Relaxed structures: Ru(0001) on SrMoO4(112) (scheelite structure)

The metal film is strained to fit the substrate, and the learned potential PET-MAD placed it. DFT then relaxed the substrate's upper half and the film's two nearest planes, with the rest of the film rigid.

The substrate's slab alone (12 Mo, 48 O and 12 Sr atoms), relaxed in r2SCAN+rVV10:
72
Lattice="0 7.0613 0 -15.2301 0 0 0 0 28.6149" pbc="T T F"
O -9.287 6.29 5.5
O -1.672 6.29 5.5
O -8.986 2.441 6.339
O -1.371 2.441 6.339
O -14.765 4.608 6.569
O -7.15 4.608 6.569
O -13.71 1.98 6.823
O -6.095 1.98 6.823
Sr -11.322 2.868 7.239
Sr -3.707 2.868 7.239
Mo -15.159 3.004 7.159
Mo -7.544 3.004 7.159
Mo -9.571 6.493 7.163
Mo -1.956 6.493 7.163
O -11.066 0.44 7.301
O -3.451 0.44 7.301
Sr -13.449 6.58 7.258
Sr -5.834 6.58 7.258
O -10.024 4.9 7.852
O -2.409 4.9 7.852
O -8.104 0.089 7.988
O -0.489 0.089 7.988
O -12.916 4.401 8.649
O -5.301 4.401 8.649
O -7.912 3.024 8.914
O -0.297 3.024 8.914
O -12.864 0.282 9.538
O -5.249 0.282 9.538
O -11.057 2.499 9.691
O -3.442 2.499 9.691
O -9.989 6.943 10.152
O -2.374 6.943 10.152
Mo -11.423 0.902 10.372
Sr -7.615 0.902 10.372
Mo -3.808 0.902 10.372
Sr 0 0.902 10.372
Mo -13.326 4.433 10.372
Sr -9.519 4.433 10.372
Mo -5.711 4.433 10.372
Sr -1.904 4.433 10.372
O -14.746 5.461 10.598
O -7.131 5.461 10.598
O -13.69 2.84 11.068
O -6.075 2.84 11.068
O -11.883 5.052 11.204
O -4.268 5.052 11.204
O -9.222 2.312 11.831
O -1.607 2.312 11.831
O -11.832 0.934 12.095
O -4.216 0.934 12.095
O -9.023 5.247 12.755
O -1.408 5.247 12.755
O -14.722 0.436 12.895
O -7.106 0.436 12.895
Sr -13.424 2.469 13.512
Sr -5.809 2.469 13.512
O -13.679 4.898 13.453
O -6.064 4.898 13.453
Sr -11.295 5.816 13.484
Sr -3.68 5.816 13.484
Mo -9.588 2.331 13.585
Mo -1.973 2.331 13.585
Mo -15.174 5.904 13.585
Mo -7.559 5.904 13.585
O -11.037 3.356 13.923
O -3.421 3.356 13.923
O -9.982 0.728 14.176
O -2.367 0.728 14.176
O -8.147 2.893 14.406
O -0.532 2.893 14.406
O -7.85 6.108 15.246
O -0.235 6.108 15.246

The strained film alone (68 Ru atoms), relaxed in r2SCAN+rVV10:
68
Lattice="0 7.0613 0 -15.2301 0 0 0 0 28.6149" pbc="T T F"
Ru -6.619 0.411 17.432
Ru -9.306 0.826 17.432
Ru -11.994 1.242 17.432
Ru -14.681 1.657 17.432
Ru -2.139 2.072 17.432
Ru -4.827 2.488 17.432
Ru -7.514 2.903 17.432
Ru -10.202 3.319 17.432
Ru -12.89 3.734 17.432
Ru -0.347 4.149 17.432
Ru -3.035 4.565 17.432
Ru -5.723 4.98 17.432
Ru -8.41 5.395 17.432
Ru -11.098 5.811 17.432
Ru -13.786 6.226 17.432
Ru -1.243 6.641 17.432
Ru -3.931 7.057 17.432
Ru -15.002 0.131 19.481
Ru -2.46 0.546 19.481
Ru -5.147 0.962 19.481
Ru -7.835 1.377 19.481
Ru -10.523 1.792 19.481
Ru -13.21 2.208 19.481
Ru -0.668 2.623 19.481
Ru -3.356 3.038 19.481
Ru -6.043 3.454 19.481
Ru -8.731 3.869 19.481
Ru -11.419 4.285 19.481
Ru -14.106 4.7 19.481
Ru -1.564 5.115 19.481
Ru -4.252 5.531 19.481
Ru -6.939 5.946 19.481
Ru -9.627 6.361 19.481
Ru -12.315 6.777 19.481
Ru -6.622 0.41 21.606
Ru -9.309 0.826 21.606
Ru -11.997 1.241 21.606
Ru -14.685 1.656 21.606
Ru -2.142 2.072 21.606
Ru -4.83 2.487 21.606
Ru -7.518 2.902 21.606
Ru -10.205 3.318 21.606
Ru -12.893 3.733 21.606
Ru -0.35 4.149 21.606
Ru -3.038 4.564 21.606
Ru -5.726 4.979 21.606
Ru -8.413 5.395 21.606
Ru -11.101 5.81 21.606
Ru -13.789 6.225 21.606
Ru -1.246 6.641 21.606
Ru -3.934 7.056 21.606
Ru -14.983 0.133 23.734
Ru -2.441 0.549 23.734
Ru -5.128 0.964 23.734
Ru -7.816 1.379 23.734
Ru -10.504 1.795 23.734
Ru -13.191 2.21 23.734
Ru -0.649 2.626 23.734
Ru -3.337 3.041 23.734
Ru -6.024 3.456 23.734
Ru -8.712 3.872 23.734
Ru -11.4 4.287 23.734
Ru -14.087 4.702 23.734
Ru -1.545 5.118 23.734
Ru -4.233 5.533 23.734
Ru -6.92 5.948 23.734
Ru -9.608 6.364 23.734
Ru -12.296 6.779 23.734
